Relaxed structures: Rh(001) on Y2O3(110) (bixbyite structure)

The metal film is strained to fit the substrate, and the learned potential PET-MAD placed it. DFT then relaxed the substrate's upper half and the film's two nearest planes, with the rest of the film rigid.

The strained film alone (48 Rh atoms), relaxed in r2SCAN+rVV10:
48
Lattice="-3.0551 8.641 0 -9.1652 0 0 0 0 32.7755" pbc="T T F"
Rh -8.079 0.691 21.076
Rh -4.256 1.224 21.077
Rh -6.559 2.853 21.078
Rh -2.73 3.385 21.077
Rh -5.03 5.011 21.078
Rh -10.369 5.545 21.075
Rh -3.502 7.169 21.073
Rh -8.841 7.71 21.076
Rh -1.588 0.956 21.428
Rh -9.227 3.118 21.427
Rh -7.701 5.278 21.426
Rh -6.171 7.438 21.427
Rh -6.172 0.957 22.918
Rh -4.644 3.117 22.906
Rh -3.117 5.276 22.909
Rh -10.754 7.438 22.903
Rh -3.446 0.65 23.397
Rh -8.899 1.265 23.397
Rh -1.917 2.808 23.398
Rh -7.371 3.425 23.398
Rh -9.556 4.97 23.397
Rh -5.845 5.586 23.398
Rh -8.028 7.13 23.396
Rh -4.315 7.745 23.397
Rh -5.154 0.237 25.345
Rh -1.589 0.957 25.345
Rh -7.19 1.677 25.345
Rh -3.626 2.397 25.345
Rh -9.227 3.117 25.345
Rh -5.663 3.837 25.345
Rh -2.099 4.557 25.345
Rh -7.7 5.277 25.345
Rh -4.135 5.998 25.345
Rh -9.736 6.718 25.345
Rh -6.172 7.438 25.345
Rh -11.773 8.158 25.345
Rh -3.372 0.597 27.239
Rh -8.973 1.317 27.239
Rh -5.408 2.037 27.239
Rh -1.844 2.757 27.239
Rh -7.445 3.477 27.239
Rh -3.881 4.197 27.239
Rh -9.482 4.917 27.239
Rh -5.917 5.637 27.239
Rh -2.353 6.358 27.239
Rh -7.954 7.078 27.239
Rh -4.39 7.798 27.239
Rh -9.991 8.518 27.239

The substrate's slab alone (48 O and 32 Y atoms), relaxed in r2SCAN+rVV10:
80
Lattice="-3.0551 8.641 0 -9.1652 0 0 0 0 32.7755" pbc="T T F"
O -3.92 4.39 5.5
O -6.877 6.312 5.565
O -9.703 2.735 5.732
Y -7.374 8.434 5.7
O -5.504 1.663 5.784
Y -7.662 2.129 5.909
Y -4.6 6.423 5.876
Y -1.822 4.477 6.059
O -2.401 6.682 6.081
O -5.33 8.623 6.123
Y -4.784 3.307 7.224
O -8.303 0.817 7.447
Y -1.335 1.385 7.526
O -7.094 3.423 7.501
O -8.297 7.821 7.514
Y -7.466 5.655 7.609
O -2.595 3.245 7.749
O -9.658 5.267 7.75
O -5.146 5.54 7.792
Y -10.524 7.386 7.859
O -2.322 0.101 9.156
O -5.114 2.201 9.238
Y -7.428 2.013 9.287
O -2.597 6.333 9.424
Y -4.58 0.002 9.524
O -9.64 2.306 9.548
Y -1.542 4.313 9.504
O -7.107 6.431 9.734
Y -4.792 6.62 9.735
O -9.907 8.563 9.817
Y -1.72 1.218 11.097
O -7.105 3.055 11.22
O -9.642 5.394 11.198
O -2.582 3.374 11.29
Y -4.781 2.96 11.364
O -5.115 5.175 11.445
Y -10.891 7.281 11.364
O -3.914 0.801 11.519
O -3.914 7.835 11.528
Y -7.44 5.261 11.607
O -6.969 0.005 12.915
O -0.727 1.928 12.999
Y -10.495 4.181 12.992
Y -4.579 6.478 13.232
O -6.837 6.801 13.151
Y -7.639 2.16 13.259
O -2.325 6.163 13.315
Y -4.775 0.134 13.5
O -5.383 2.386 13.469
O -8.311 4.314 13.556
O -2.221 3.514 14.943
O -5.26 5.106 14.928
Y -10.882 7.713 14.859
O -4.059 7.788 15.019
Y -1.328 1.354 15.082
Y -7.455 5.687 15.098
O -3.526 0.939 15.195
O -8.153 1.282 15.294
Y -4.383 3.077 15.313
O -8.685 7.569 15.273
O -8.488 4.413 16.672
Y -4.425 6.326 16.72
O -11.26 6.484 16.679
O -5.619 2.007 16.926
Y -1.558 4.298 17.004
O -6.601 6.588 17.041
Y -7.604 8.6 17.081
O -1.011 2.081 17.196
Y -7.832 2.284 17.328
O -3.815 4.218 17.33
Y -7.971 5.505 18.52
O -4.061 7.398 18.615
O -8.79 7.585 18.555
O -3.488 1.202 18.741
Y -4.816 2.936 18.69
Y -10.899 7.243 18.701
O -8.295 0.809 18.864
Y -1.322 0.805 18.897
O -6.807 3.684 18.932
O -10.125 5.14 18.953

The strained film alone (48 Rh atoms), relaxed in r2SCAN+rVV10:
48
Lattice="-3.0551 8.641 0 -9.1652 0 0 0 0 32.7755" pbc="T T F"
Rh -4.795 0.619 21.01
Rh -1.231 1.339 21.01
Rh -6.832 2.059 21.01
Rh -3.267 2.779 21.01
Rh -8.868 3.499 21.01
Rh -5.304 4.219 21.01
Rh -10.905 4.939 21.01
Rh -7.341 5.659 21.01
Rh -3.776 6.379 21.01
Rh -9.377 7.099 21.01
Rh -5.813 7.819 21.01
Rh -11.414 8.54 21.01
Rh -6.58 0.258 22.949
Rh -3.016 0.978 22.949
Rh -8.617 1.698 22.949
Rh -5.053 2.418 22.949
Rh -1.488 3.138 22.949
Rh -7.089 3.858 22.949
Rh -3.525 4.578 22.949
Rh -9.126 5.298 22.949
Rh -5.562 6.018 22.949
Rh -11.163 6.738 22.949
Rh -7.598 7.458 22.949
Rh -4.034 8.178 22.949
Rh -4.799 0.618 24.921
Rh -1.235 1.338 24.921
Rh -6.836 2.058 24.921
Rh -3.272 2.778 24.921
Rh -8.873 3.498 24.921
Rh -5.308 4.218 24.921
Rh -10.909 4.939 24.921
Rh -7.345 5.659 24.921
Rh -3.781 6.379 24.921
Rh -9.382 7.099 24.921
Rh -5.818 7.819 24.921
Rh -11.418 8.539 24.921
Rh -6.581 0.258 26.815
Rh -3.017 0.978 26.815
Rh -8.618 1.698 26.815
Rh -5.054 2.418 26.815
Rh -1.49 3.138 26.815
Rh -7.091 3.858 26.815
Rh -3.526 4.578 26.815
Rh -9.127 5.299 26.815
Rh -5.563 6.019 26.815
Rh -11.164 6.739 26.815
Rh -7.6 7.459 26.815
Rh -4.035 8.179 26.815
